Relaxed surfaces of Ni5SiO7 (R3m)

Miller indices refer to the conventional cell with roughly a = 5.8 Å, c = 49.6 Å. A slab's termination, or an adsorbate's site, needn't be the most stable one. Unless it was free, the lattice is the bulk crystal's, which may come from another functional.

A (10-14) slab (60 Ni, 84 O and 12 Si atoms, net moment 11.2 μB), relaxed in r2SCAN+U with the first 60 atoms held:
156
Lattice="5.8348 0 0 0 17.8656 0 0 0 27.9135" pbc="T T F"
O 1.367 0.492 11.279
O 4.468 0.492 11.279
O 2.917 7.894 11.282
Ni 1.448 9.396 11.341
Ni 4.386 9.396 11.341
O 0 10.871 11.564
Ni 2.917 1.905 11.67
O 2.917 10.828 11.674
Ni 1.427 12.19 12.048
Ni 4.407 12.19 12.048
O 1.37 3.284 12.073
O 4.465 3.284 12.073
O 2.917 13.759 12.102
O 0 13.719 12.315
Ni 2.917 4.646 12.416
Ni 1.441 15.155 12.629
Ni 4.394 15.155 12.629
O 1.649 6.249 12.748
O 4.186 6.249 12.748
Si 0 3.118 12.995
Ni 0 7.491 13.038
Si 2.917 7.504 13.027
O 2.917 16.591 12.965
Ni 1.423 0.148 13.317
Ni 4.412 0.148 13.317
O 1.645 8.726 13.324
O 4.19 8.726 13.324
O 0 16.477 13.258
O 0 1.577 13.622
Ni 2.917 10.356 13.698
O 2.917 1.505 13.766
O 1.533 11.873 14.023
O 4.302 11.873 14.023
O 0 4.179 14.271
Ni 0 13.123 14.338
Ni 2.917 13.229 14.334
O 2.917 4.115 14.407
Ni 1.494 5.576 14.7
Ni 4.341 5.576 14.7
O 1.3 14.815 14.696
O 4.535 14.815 14.696
O 2.917 7.077 14.783
Si 2.917 2.593 15.027
Si 0 16.058 15
Ni 2.917 16.12 14.997
O 0 6.97 15.064
O 1.26 17.301 15.28
O 4.575 17.301 15.28
Ni 1.454 8.441 15.371
Ni 4.38 8.441 15.371
Ni 0 1.077 15.6
O 2.917 9.863 15.704
O 1.551 2.398 15.959
O 4.284 2.398 15.959
O 0 9.8 15.962
Ni 1.469 11.302 16.021
Ni 4.366 11.302 16.021
O 2.917 12.777 16.244
Ni 0 3.811 16.35
O 0 12.733 16.354
O 0 9.239 6.963
Ni 0 0.369 7.389
O 1.568 1.432 7.387
O 4.266 1.432 7.387
Ni 1.379 10.43 7.377
Ni 4.456 10.43 7.377
O 2.917 11.794 7.602
Ni 0 2.868 7.75
O 0 11.963 7.662
Ni 1.469 13.227 7.976
Ni 4.366 13.227 7.976
O 1.223 4.388 8.076
O 4.612 4.388 8.076
Si 2.917 1.231 8.29
Ni 2.917 5.586 8.344
O 0 14.726 8.3
O 2.917 14.612 8.512
Si 0 5.558 8.574
O 1.246 6.748 8.623
O 4.589 6.748 8.623
Ni 1.445 16.083 8.719
Ni 4.39 16.083 8.719
Ni 0 8.414 8.811
O 2.917 17.488 8.837
O 0 17.435 9.174
O 1.415 9.951 9.311
O 4.42 9.951 9.311
O 2.917 2.249 9.601
Ni 2.917 11.202 9.644
Ni 0 11.285 9.642
O 0 2.205 9.714
Ni 1.44 3.666 10.039
Ni 4.395 3.666 10.039
O 1.633 12.945 10
O 4.202 12.945 10
O 0 5.133 10.243
Si 2.917 14.142 10.332
Ni 0 14.197 10.326
Si 0 0.719 10.399
O 2.917 5.061 10.365
O 1.669 15.403 10.591
O 4.166 15.403 10.591
Ni 1.467 6.559 10.704
Ni 4.368 6.559 10.704
Ni 2.917 17.039 10.927
O 0 7.969 10.992
O 1.535 5.184 16.699
O 4.299 5.184 16.699
O 0 15.648 16.749
Ni 1.479 14.11 16.796
Ni 4.356 14.11 16.796
O 2.917 15.609 17.012
Ni 0 6.522 17.106
Ni 1.446 17.041 17.329
Ni 4.389 17.041 17.329
O 1.26 8.156 17.411
O 4.575 8.156 17.411
O 0 0.605 17.65
Si 2.917 5.024 17.623
Si 0 9.391 17.717
Ni 2.917 9.377 17.712
O 2.917 0.518 17.801
Ni 1.487 2.082 18
Ni 4.348 2.082 18
O 1.269 10.624 18.001
O 4.566 10.624 18.001
O 2.917 3.486 18.242
O 0 3.408 18.338
Ni 0 12.265 18.392
O 2.917 6.151 18.78
O 1.395 13.864 18.817
O 4.44 13.864 18.817
Ni 2.917 15.16 19.046
O 0 6.04 19.132
Ni 1.493 7.403 19.294
Ni 4.342 7.403 19.294
O 1.655 16.767 19.425
O 4.179 16.767 19.425
Si 2.917 0.201 19.487
O 0 8.929 19.488
Ni 0 15.142 19.485
Ni 0 0.244 19.71
Si 0 4.433 19.71
O 2.917 8.85 19.699
O 1.692 1.307 19.947
O 4.143 1.307 19.947
Ni 1.516 10.315 20.008
Ni 4.319 10.315 20.008
Ni 2.917 3.161 20.267
O 0 11.606 20.318
O 1.352 4.199 20.531
O 4.482 4.199 20.531
O 2.917 11.671 20.663
Ni 1.418 12.981 20.687
Ni 4.417 12.981 20.687
O 0 14.19 21.164

A (1 0 -1 10) slab (60 Ni, 84 O and 12 Si atoms, net moment 12 μB), relaxed in r2SCAN+U with the first 62 atoms held:
156
Lattice="5.8348 0 0 0 23.6113 0 0 0 25.4882" pbc="T T F"
Ni 2.917 10.764 10.74
Si 0 10.709 10.767
O 2.917 22.397 10.887
O 1.3 9.447 10.98
O 4.535 9.447 10.98
Ni 1.424 20.973 11.105
Ni 4.411 20.973 11.105
Ni 0 7.751 11.322
Ni 2.917 7.847 11.277
O 2.917 19.52 11.265
O 0 19.516 11.416
O 1.533 6.479 11.529
O 4.302 6.479 11.529
O 2.917 16.875 11.701
Ni 2.917 4.957 11.832
O 0 16.865 11.862
Ni 1.494 15.441 11.988
Ni 4.341 15.441 11.988
O 1.645 3.312 12.134
O 4.19 3.312 12.134
O 0 13.995 12.228
Si 2.917 2.073 12.347
Ni 0 2.066 12.362
Ni 1.476 12.544 12.489
Ni 4.359 12.544 12.489
O 2.917 14.008 12.543
O 1.649 0.81 12.587
O 4.186 0.81 12.587
O 0 11.053 12.558
Si 0 18.364 12.589
O 2.917 11.102 12.77
Ni 2.917 22.818 12.919
Ni 1.49 9.592 13.131
Ni 4.345 9.592 13.131
O 1.37 21.432 13.143
O 4.465 21.432 13.143
O 2.917 8.189 13.209
O 0 8.193 13.328
Ni 2.917 20.006 13.32
O 1.367 18.554 13.521
O 4.468 18.554 13.521
Ni 1.469 6.747 13.59
Ni 4.366 6.747 13.59
Ni 2.917 17.2 13.715
O 2.917 5.3 13.869
O 2.917 2.378 14.128
Ni 1.454 3.863 14.127
Ni 4.38 3.863 14.127
O 0 5.344 14.13
O 1.657 15.565 14.072
O 4.178 15.565 14.072
Si 0 21.645 14.055
Si 2.917 14.313 14.308
Ni 0 14.368 14.281
O 0 2.39 14.428
O 1.617 13.051 14.521
O 4.218 13.051 14.521
Ni 1.494 0.966 14.647
Ni 4.341 0.966 14.647
Ni 0 11.451 14.818
O 0 23.125 14.806
Ni 2.917 11.356 14.864
O 1.637 8.066 7.009
O 4.198 8.066 7.009
Ni 0 6.975 7.232
Si 2.917 7.032 7.436
O 1.664 5.705 7.476
O 4.171 5.705 7.476
Ni 0 4.169 7.732
Ni 2.917 3.998 7.78
O 1.354 2.818 7.995
O 4.481 2.818 7.995
Ni 0 1.327 8.244
O 0 13.026 8.224
O 2.917 13.283 8.361
Ni 1.447 11.815 8.462
Ni 4.388 11.815 8.462
O 1.235 23.269 8.586
O 4.6 23.269 8.586
O 2.917 10.435 8.743
Ni 1.458 8.933 8.847
Ni 4.377 8.933 8.847
Ni 2.917 22.083 8.798
O 0 10.384 8.996
O 1.224 20.879 9.03
O 4.611 20.879 9.03
Si 0 22.14 9.018
O 2.917 7.413 9.153
O 0 7.467 9.249
Si 2.917 14.482 9.352
Ni 0 19.31 9.361
Ni 1.42 5.952 9.593
Ni 4.415 5.952 9.593
O 1.523 17.896 9.616
O 4.312 17.896 9.616
O 0 4.549 9.673
O 2.917 4.545 9.801
O 1.535 15.042 9.938
O 4.3 15.042 9.938
Ni 0 16.64 9.855
Ni 1.44 3.132 10.016
Ni 4.394 3.132 10.016
Ni 0 13.552 10.078
O 0 1.663 10.33
Si 2.917 18.055 10.478
Ni 1.474 0.28 10.578
Ni 4.361 0.28 10.578
O 2.917 1.724 10.597
O 1.266 11.977 10.563
O 4.568 11.977 10.563
O 0 22.414 10.725
O 2.917 23.086 14.989
O 1.382 10.112 15.085
O 4.453 10.112 15.085
O 0 20.424 15.201
Ni 0 8.579 15.364
Ni 1.41 18.939 15.508
Ni 4.425 18.939 15.508
O 2.917 20.379 15.454
O 1.273 6.952 15.654
O 4.562 6.952 15.654
O 2.917 17.56 15.755
Si 0 5.721 15.884
Ni 2.917 5.716 15.897
Ni 1.414 16.182 16.01
Ni 4.421 16.182 16.01
O 1.277 4.454 16.116
O 4.558 4.454 16.116
O 2.917 14.653 16.088
O 0 17.637 16.118
Si 2.917 21.91 16.153
O 0 14.72 16.318
Ni 0 2.889 16.551
Ni 1.446 13.228 16.589
Ni 4.388 13.228 16.589
O 1.529 1.343 16.74
O 4.306 1.343 16.74
O 0 11.874 16.828
Ni 0 23.436 16.798
O 2.917 11.862 16.872
Ni 1.501 10.316 17.106
Ni 4.334 10.316 17.106
Ni 0 20.91 17.067
O 1.554 22.073 17.075
O 4.281 22.073 17.075
Si 2.917 1.948 17.274
O 0 8.97 17.386
Ni 1.509 7.568 17.594
Ni 4.325 7.568 17.594
O 0 6.113 17.668
O 2.917 9.01 17.679
O 2.917 6.075 17.932
O 2.917 3.162 18.249
Ni 1.447 4.645 18.159
Ni 4.388 4.645 18.159
O 0 3.434 18.421

A (10-17) slab (60 Ni, 84 O and 12 Si atoms, net moment 12 μB), relaxed in r2SCAN+U with the first 52 atoms held:
156
Lattice="5.8348 0 0 -2.9174 20.3176 0 0 0 25.4193" pbc="T T F"
Ni 0 14.552 11.105
Si 2.917 2.828 11.237
O 1.645 4.085 11.244
O 4.19 4.085 11.244
Ni 2.917 5.758 11.232
O 1.533 7.309 11.199
O 4.302 7.309 11.199
Ni 0 8.598 11.218
Ni 2.917 8.7 11.189
O -1.3 10.327 11.176
O 1.3 10.327 11.176
Si 0 11.607 11.186
Ni 2.917 11.666 11.169
O -1.26 12.88 11.172
O 1.26 12.88 11.172
O -1.551 15.92 11.15
O 1.551 15.92 11.15
Ni 0 17.385 11.205
O 1.649 1.542 11.254
O 4.186 1.542 11.254
Ni 0 2.818 11.25
O -1.547 18.82 11.28
O 1.547 18.82 11.28
Ni 0 20.224 11.3
Si 2.917 18.87 12.215
O 2.917 2.818 13.043
O 0 11.634 13.01
O 2.917 8.7 13.152
O 2.917 11.645 13.227
Ni -1.476 13.114 13.202
Ni 1.476 13.114 13.202
O 0 14.588 13.198
Ni -1.494 16.054 13.213
Ni 1.494 16.054 13.213
O 2.917 17.516 13.18
O 2.917 20.197 13.213
Ni 1.494 1.337 13.308
Ni 4.341 1.337 13.308
O 0 2.778 13.341
Ni 1.454 4.28 13.302
Ni 4.38 4.28 13.302
O 2.917 5.74 13.298
Ni 1.469 7.214 13.275
Ni 4.366 7.214 13.275
O 0 8.683 13.27
Ni 1.49 10.095 13.319
Ni 4.345 10.095 13.319
O 0 17.478 13.338
O 0 20.166 13.36
O 2.917 14.546 13.51
O 0 5.738 13.563
Si 0 18.827 14.314
Ni 0 5.713 7.037
O 1.652 7.482 7.023
O 4.183 7.482 7.023
Ni 0 8.761 7.045
O 1.725 9.941 7.044
O 4.11 9.941 7.044
O 1.231 1.102 7.114
O 4.604 1.102 7.114
Ni 0 2.799 7.069
O 1.366 4.364 7.07
O 4.468 4.364 7.07
Ni 2.917 5.544 7.063
Ni 2.917 11.556 7.073
O -1.759 13.025 7.121
O 1.759 13.025 7.121
O -1.693 18.978 7.134
O 1.693 18.978 7.134
Ni 0 20.199 7.117
Ni 2.917 14.51 7.231
O -1.432 15.884 7.22
O 1.432 15.884 7.22
Ni 2.917 17.339 7.207
Si 2.917 8.651 7.275
Si 2.917 20.214 7.347
Si 0 15.908 8.061
O 0 5.785 9.002
O 2.917 8.701 9.012
O 0 14.544 9.043
Ni 1.444 4.276 9.122
Ni 4.391 4.276 9.122
O 2.917 5.759 9.122
O 0 8.715 9.09
Ni -1.425 10.185 9.1
Ni 1.425 10.185 9.1
O 2.917 11.592 9.143
Ni -1.442 13.118 9.083
Ni 1.442 13.118 9.083
O 0 17.249 9.083
O 2.917 20.206 9.071
Ni 1.473 1.358 9.188
Ni 4.362 1.358 9.188
O 0 2.804 9.163
Ni 1.42 7.145 9.192
Ni 4.415 7.145 9.192
Ni -1.475 18.701 9.2
Ni 1.475 18.701 9.2
O 0 20.164 9.21
O 2.917 14.536 9.294
O 2.917 17.247 9.26
O 2.917 2.81 9.444
O 0 11.612 9.386
Si 2.917 15.908 10.211
Ni 2.917 17.489 15.228
O -1.376 10.264 15.333
O 1.376 10.264 15.333
Ni 2.917 11.548 15.341
O -1.61 13.253 15.301
O 1.61 13.253 15.301
Ni 0 14.616 15.296
Si 2.917 14.563 15.315
O -1.654 15.81 15.294
O 1.654 15.81 15.294
O -1.365 18.837 15.253
O 1.365 18.837 15.253
Ni 2.917 20.294 15.294
O 1.534 1.418 15.371
O 4.301 1.418 15.371
Ni 0 2.818 15.403
O 1.26 4.484 15.361
O 4.575 4.484 15.361
Si 0 5.762 15.363
Ni 2.917 5.759 15.359
O 1.267 7.021 15.367
O 4.567 7.021 15.367
Ni 0 8.698 15.354
Ni 0 11.654 15.364
Si 2.917 1.442 16.315
O 2.917 14.552 17.118
O 2.917 2.813 17.223
O 0 5.737 17.204
O 2.917 0.105 17.273
Ni 1.508 4.229 17.332
Ni 4.327 4.229 17.332
Ni -1.411 16.122 17.311
Ni 1.411 16.122 17.311
O 2.917 17.512 17.288
Ni -1.374 18.946 17.289
Ni 1.374 18.946 17.289
O 0 0.038 17.357
O 2.917 5.717 17.421
Ni 1.507 7.272 17.375
Ni 4.328 7.272 17.375
O 0 8.692 17.406
Ni 1.504 10.097 17.363
Ni 4.331 10.097 17.363
O 0 11.675 17.394
O 2.917 11.653 17.401
Ni -1.446 13.085 17.372
Ni 1.446 13.085 17.372
O 0 14.578 17.357
O 0 2.788 17.487
O 0 17.491 17.639
O 2.917 8.676 17.682
Si 0 1.369 18.378

A (1 0 -1 10) slab (60 Ni, 84 O and 12 Si atoms, net moment 12 μB), relaxed in r2SCAN+U with the first 57 atoms held:
156
Lattice="5.8348 0 0 0 23.6113 0 0 0 24.4315" pbc="T T F"
O 0 14.289 10.246
O 1.533 1.252 10.359
O 4.302 1.252 10.359
O 2.917 11.648 10.531
O 0 11.639 10.692
Ni 2.917 23.342 10.662
Ni 1.494 10.215 10.818
Ni 4.341 10.215 10.818
O 1.645 21.697 10.965
O 4.19 21.697 10.965
O 0 8.769 11.059
Ni 0 20.451 11.192
Si 2.917 20.458 11.177
Ni 1.476 7.318 11.319
Ni 4.359 7.318 11.319
O 0 5.827 11.389
O 2.917 8.782 11.373
Si 0 13.137 11.419
O 1.649 19.195 11.418
O 4.186 19.195 11.418
O 2.917 5.876 11.6
Ni 2.917 17.592 11.749
O 2.917 2.963 12.039
Ni 1.49 4.366 11.961
Ni 4.345 4.366 11.961
O 1.37 16.206 11.974
O 4.465 16.206 11.974
O 0 2.967 12.158
Ni 2.917 14.78 12.15
Ni 1.469 1.521 12.42
Ni 4.366 1.521 12.42
O 1.367 13.328 12.351
O 4.468 13.328 12.351
Ni 2.917 11.973 12.545
O 2.917 0.074 12.699
O 1.657 10.339 12.903
O 4.178 10.339 12.903
Si 0 16.419 12.886
O 0 0.118 12.961
O 2.917 20.763 12.958
Ni 1.454 22.248 12.957
Ni 4.38 22.248 12.957
Ni 0 9.142 13.111
Si 2.917 9.087 13.138
O 0 20.775 13.258
O 1.617 7.825 13.352
O 4.218 7.825 13.352
Ni 1.494 19.351 13.477
Ni 4.341 19.351 13.477
Ni 0 6.225 13.648
O 0 17.899 13.637
Ni 2.917 6.13 13.694
O 2.917 17.894 13.787
O 1.384 4.857 13.9
O 4.451 4.857 13.9
O 0 15.253 14.072
Ni 0 3.335 14.203
O 0 7.741 7.051
O 2.917 8 7.218
Ni 0 19.514 7.237
Ni 1.448 6.54 7.311
Ni 4.387 6.54 7.311
O 1.248 17.994 7.397
O 4.586 17.994 7.397
O 2.917 5.103 7.532
Ni 2.917 16.782 7.654
Ni 1.469 3.626 7.837
Ni 4.366 3.626 7.837
O 0 5.07 7.813
O 1.226 15.625 7.874
O 4.609 15.625 7.874
Si 0 16.85 7.868
O 2.917 2.242 8.038
O 0 2.221 8.06
Si 2.917 9.217 8.196
Ni 0 14.038 8.226
O 0 22.882 8.303
Ni 1.427 0.779 8.4
Ni 4.408 0.779 8.4
O 1.524 12.669 8.457
O 4.311 12.669 8.457
O 2.917 22.974 8.62
O 1.53 9.796 8.746
O 4.305 9.796 8.746
Ni 0 11.389 8.703
Ni 0 8.297 8.921
Ni 1.426 21.671 8.933
Ni 4.408 21.671 8.933
O 0 20.14 9.082
Si 2.917 12.827 9.33
O 1.267 6.704 9.364
O 4.568 6.704 9.364
Ni 1.485 18.667 9.43
Ni 4.35 18.667 9.43
O 2.917 20.152 9.389
O 0 17.211 9.545
Si 0 5.445 9.602
Ni 2.917 5.492 9.576
O 2.917 17.186 9.688
O 1.291 4.207 9.822
O 4.544 4.207 9.822
Ni 1.435 15.726 9.976
Ni 4.4 15.726 9.976
Ni 2.917 2.613 10.094
O 2.917 14.322 10.097
Ni 0 2.513 10.153
O 2.917 15.236 14.201
Ni 1.437 13.829 14.357
Ni 4.397 13.829 14.357
O 1.276 1.699 14.474
O 4.558 1.699 14.474
O 2.917 12.387 14.604
Si 0 0.483 14.727
Ni 2.917 0.476 14.746
O 0 12.378 14.77
O 2.917 9.448 14.934
Ni 1.459 10.896 14.874
Ni 4.376 10.896 14.874
O 1.279 22.814 14.931
O 4.556 22.814 14.931
Si 2.917 16.721 14.993
O 0 9.515 15.118
Ni 0 21.258 15.402
O 1.535 19.749 15.541
O 4.3 19.749 15.541
O 0 6.528 15.62
Ni 1.442 7.93 15.643
Ni 4.393 7.93 15.643
Ni 0 18.165 15.626
O 2.917 6.524 15.672
Ni 1.495 5.073 15.943
Ni 4.34 5.073 15.943
O 1.525 16.879 15.859
O 4.31 16.879 15.859
Ni 0 15.512 16.102
Si 2.917 20.338 16.105
O 0 3.691 16.209
Ni 1.512 2.332 16.433
Ni 4.323 2.332 16.433
O 0 0.854 16.488
O 2.917 3.732 16.505
Si 0 12.69 16.457
O 1.221 13.933 16.454
O 4.614 13.933 16.454
Ni 2.917 12.805 16.651
O 2.917 0.811 16.763
O 1.261 11.553 16.906
O 4.573 11.553 16.906
Ni 1.448 23.014 16.999
Ni 4.387 23.014 16.999
O 2.917 21.533 17.102
Ni 0 9.916 17.209
Ni 2.917 9.711 17.29
O 0 21.805 17.259
O 1.404 8.699 17.44
O 4.431 8.699 17.44

A (10-17) slab (60 Ni, 84 O and 12 Si atoms, net moment 10 μB), relaxed in r2SCAN+U with the first 52 atoms held:
156
Lattice="5.8348 0 0 -2.9174 20.3176 0 0 0 25.4106" pbc="T T F"
Si 2.917 1.485 11.105
O 0 5.75 11.933
O 2.917 14.566 11.9
O 0 11.632 12.042
O 2.917 0.13 12.07
O 2.917 2.812 12.103
O 0 14.577 12.117
Ni -1.441 16.047 12.092
Ni 1.441 16.047 12.092
O 2.917 17.521 12.088
Ni -1.423 18.986 12.103
Ni 1.423 18.986 12.103
O 0 0.093 12.227
Ni 1.424 4.27 12.198
Ni 4.411 4.27 12.198
O 2.917 5.71 12.231
Ni 1.463 7.212 12.192
Ni 4.372 7.212 12.192
O 0 8.673 12.188
Ni -1.448 10.146 12.165
Ni 1.448 10.146 12.165
O 2.917 11.615 12.159
Ni -1.427 13.028 12.209
Ni 1.427 13.028 12.209
O 0 2.781 12.25
O 0 17.478 12.4
O 2.917 8.67 12.453
Si 0 1.442 13.204
Ni 2.917 0.099 14.11
O 1.367 1.467 14.155
O 4.468 1.467 14.155
Ni 2.917 2.932 14.21
Si 2.917 8.693 14.242
O 1.645 9.95 14.249
O 4.19 9.95 14.249
Ni 2.917 11.622 14.237
O -1.533 13.173 14.204
O 1.533 13.173 14.204
Ni 0 14.462 14.223
Ni 2.917 14.564 14.194
O -1.3 16.192 14.181
O 1.3 16.192 14.181
Si 0 17.472 14.191
Ni 2.917 17.53 14.174
O -1.26 18.745 14.177
O 1.26 18.745 14.177
O 1.37 4.367 14.285
O 4.465 4.367 14.285
Ni 2.917 5.771 14.305
O 1.649 7.407 14.259
O 4.186 7.407 14.259
Ni 0 8.683 14.255
Si 2.917 18.945 7.048
O 2.917 8.64 7.749
O 2.917 2.816 7.793
O 2.917 17.511 7.941
O 0 8.65 8.044
O 2.917 11.624 8.001
O 0 11.653 8
Ni -1.453 13.036 8.012
Ni 1.453 13.036 8.012
O 0 14.597 7.994
Ni 1.544 1.393 8.133
Ni 4.291 1.393 8.133
O 0 2.782 8.135
Ni 1.502 4.218 8.121
Ni 4.333 4.218 8.121
O 2.917 5.72 8.081
Ni 1.513 7.247 8.1
Ni 4.322 7.247 8.1
Ni 1.502 10.052 8.068
Ni 4.333 10.052 8.068
Ni -1.408 16.085 8.086
Ni 1.408 16.085 8.086
O 2.917 20.255 8.075
O 2.917 14.569 8.227
O 0 17.49 8.21
O 0 20.201 8.155
O 0 5.724 8.297
Si 0 18.874 9.105
Ni 0 11.582 10.05
Ni 2.917 17.497 10.008
Ni 0 0.023 10.128
O 1.266 4.473 10.141
O 4.568 4.473 10.141
Ni 2.917 5.743 10.132
Si 0 5.755 10.111
O 1.271 7.007 10.124
O 4.563 7.007 10.124
Ni 0 8.69 10.103
O -1.406 10.2 10.085
O 1.406 10.2 10.085
Ni 2.917 11.506 10.082
O -1.632 13.275 10.059
O 1.632 13.275 10.059
Si 2.917 14.528 10.056
Ni 0 14.573 10.058
O -1.665 15.812 10.068
O 1.665 15.812 10.068
O -1.38 18.875 10.063
O 1.38 18.875 10.063
O 1.549 1.448 10.18
O 4.286 1.448 10.18
Ni 0 2.841 10.187
Si 0 4.404 15.207
O 0 17.507 16.033
O 2.917 8.688 16.059
O 2.917 0.13 16.224
Ni 1.439 1.628 16.212
Ni 4.395 1.628 16.212
O 0 3.042 16.171
O 0 5.746 16.15
O 2.917 14.582 16.172
Ni -1.466 18.97 16.198
Ni 1.466 18.97 16.198
Ni 1.474 7.205 16.327
Ni 4.361 7.205 16.327
O 0 8.711 16.286
Ni 1.47 10.146 16.28
Ni 4.365 10.146 16.28
O 2.917 11.62 16.331
Ni -1.479 13.099 16.278
Ni 1.479 13.099 16.278
O 0 14.554 16.313
O 2.917 17.515 16.254
O 0 0.075 16.383
O 2.917 3.028 16.353
O 2.917 5.744 16.395
O 0 11.623 16.427
Ni -1.483 15.973 16.356
Ni 1.483 15.973 16.356
Si 2.917 4.396 17.366
Si 0 0.072 18.094
Si 0 11.63 18.141
Ni 0 2.982 18.213
O 1.492 4.381 18.218
O 4.343 4.381 18.218
Ni 0 5.767 18.2
Ni 2.917 0.191 18.294
O 1.217 1.284 18.319
O 4.617 1.284 18.319
O 1.133 7.267 18.312
O 4.701 7.267 18.312
Ni 0 8.781 18.347
O -1.341 16.178 18.346
O 1.341 16.178 18.346
Ni 0 17.545 18.298
O -1.646 19.141 18.322
O 1.646 19.141 18.322
O -1.202 10.365 18.374
O 1.202 10.365 18.374
Ni 2.917 11.621 18.387
O -1.23 12.825 18.39
O 1.23 12.825 18.39
Ni 0 14.56 18.392
Ni 2.917 17.369 18.357

A (10-14) slab (60 Ni, 84 O and 12 Si atoms, net moment 12 μB), relaxed in r2SCAN+U with the first 61 atoms held:
156
Lattice="5.8348 0 0 0 17.8656 0 0 0 28.0199" pbc="T T F"
Ni 0 0 11.292
O 0 8.922 11.296
O 1.547 1.379 11.695
O 4.288 1.379 11.695
Ni 1.49 10.285 11.67
Ni 4.345 10.285 11.67
O 0 11.853 11.724
O 2.917 11.814 11.937
Ni 0 2.74 12.038
Ni 1.476 13.25 12.251
Ni 4.359 13.25 12.251
O 1.269 4.343 12.37
O 4.566 4.343 12.37
Si 2.917 1.212 12.617
Si 0 5.599 12.649
O 0 14.685 12.587
Ni 2.917 5.585 12.66
O 1.273 6.82 12.945
O 4.562 6.82 12.945
O 2.917 14.572 12.88
Ni 1.494 16.108 12.939
Ni 4.341 16.108 12.939
O 2.917 17.538 13.244
Ni 0 8.45 13.32
O 0 17.465 13.388
O 1.384 9.967 13.645
O 4.451 9.967 13.645
O 2.917 2.274 13.893
O 0 2.209 14.029
Ni 2.917 11.217 13.96
Ni 0 11.323 13.956
Ni 1.424 3.67 14.322
Ni 4.411 3.67 14.322
O 1.617 12.91 14.318
O 4.218 12.91 14.318
O 0 5.172 14.405
Si 0 0.687 14.649
Ni 0 14.214 14.619
Si 2.917 14.153 14.622
O 2.917 5.064 14.685
O 1.657 15.395 14.902
O 4.178 15.395 14.902
Ni 1.463 6.535 14.993
Ni 4.372 6.535 14.993
Ni 2.917 17.037 15.222
O 0 7.957 15.326
O 1.367 0.492 15.581
O 4.468 0.492 15.581
O 2.917 7.894 15.584
Ni 1.448 9.396 15.643
Ni 4.386 9.396 15.643
O 0 10.871 15.865
Ni 2.917 1.905 15.972
O 2.917 10.828 15.976
Ni 1.427 12.19 16.35
Ni 4.407 12.19 16.35
O 1.37 3.284 16.375
O 4.465 3.284 16.375
O 2.917 13.759 16.403
O 0 13.719 16.617
Ni 2.917 4.646 16.718
Ni 1.464 8.826 7.046
O 1.363 17.492 7.12
O 4.483 17.492 7.119
O 0.058 10.072 7.26
O 2.864 10.099 7.263
Ni 2.923 0.673 7.397
Ni 4.376 11.31 7.565
Ni 1.468 11.441 7.615
O 1.709 2.437 7.714
O 4.153 2.436 7.708
O 2.934 12.857 7.946
Si 0.006 17.254 7.947
Ni 0.022 3.616 7.953
Si 2.935 3.581 8.177
O 1.718 4.827 8.21
O 4.185 4.812 8.231
O 5.814 12.756 8.168
Ni 1.5 14.276 8.35
Ni 4.344 14.266 8.348
O 0.005 15.636 8.502
Ni 3.003 6.455 8.588
O 1.556 7.977 8.775
O 2.922 15.517 8.872
O 4.315 7.935 8.996
Ni 5.776 9.269 9.168
Ni 2.981 9.352 9.165
O 0.006 0.38 9.319
O 2.923 0.305 9.412
Ni 4.359 1.734 9.65
O 1.271 11.04 9.648
O 4.538 11.023 9.633
Ni 1.491 1.735 9.652
O 2.929 3.233 9.87
Ni 2.914 12.307 9.923
Si 5.83 12.254 9.916
O 0.008 3.171 10.005
Si 2.92 16.646 10.024
O 1.248 13.505 10.238
O 4.579 13.495 10.245
Ni 1.45 4.628 10.297
Ni 4.398 4.629 10.305
Ni 0 15.149 10.524
O 2.898 6.04 10.632
O 0.008 5.989 10.908
Ni 1.464 7.499 10.899
Ni 4.357 7.493 10.932
O 1.539 16.466 10.954
O 4.3 16.466 10.955
O 2.896 8.971 11.129
Ni 1.465 15.119 16.892
Ni 4.376 15.132 16.917
O 1.659 6.248 17.054
O 4.172 6.247 17.055
Si 5.834 3.1 17.249
Si 2.915 7.509 17.327
Ni 5.832 7.496 17.328
O 2.899 16.573 17.312
O 0.032 16.455 17.469
Ni 1.43 0.168 17.607
Ni 4.394 0.169 17.6
O 1.645 8.714 17.639
O 4.184 8.711 17.635
O 5.827 1.575 17.921
Ni 2.922 10.361 17.999
O 2.917 1.516 18.056
O 1.564 11.947 18.337
O 4.306 11.863 18.349
O 5.833 4.226 18.465
Ni 5.801 13.124 18.705
O 2.917 4.159 18.81
Ni 2.992 13.213 18.811
Ni 1.442 5.598 18.937
Ni 4.388 5.6 18.939
O 4.517 14.89 19.022
O 2.913 7.052 19.134
Si 5.791 16.126 19.138
O 5.834 6.949 19.34
O 1.215 14.877 19.341
Ni 2.9 16.203 19.333
Si 2.916 2.577 19.367
Ni 1.405 8.475 19.65
Ni 4.412 8.484 19.646
O 1.194 17.28 19.594
O 4.593 17.267 19.609
Ni 5.828 1.015 19.892
O 2.918 9.822 19.98
Ni 1.393 11.146 20.233
O 1.558 2.346 20.251
O 4.272 2.346 20.255
Ni 5.833 3.505 20.279
O 5.81 9.717 20.277
Ni 4.384 11.222 20.33
O 5.826 12.544 20.639
O 2.853 12.593 20.689
Ni 1.397 13.691 20.981
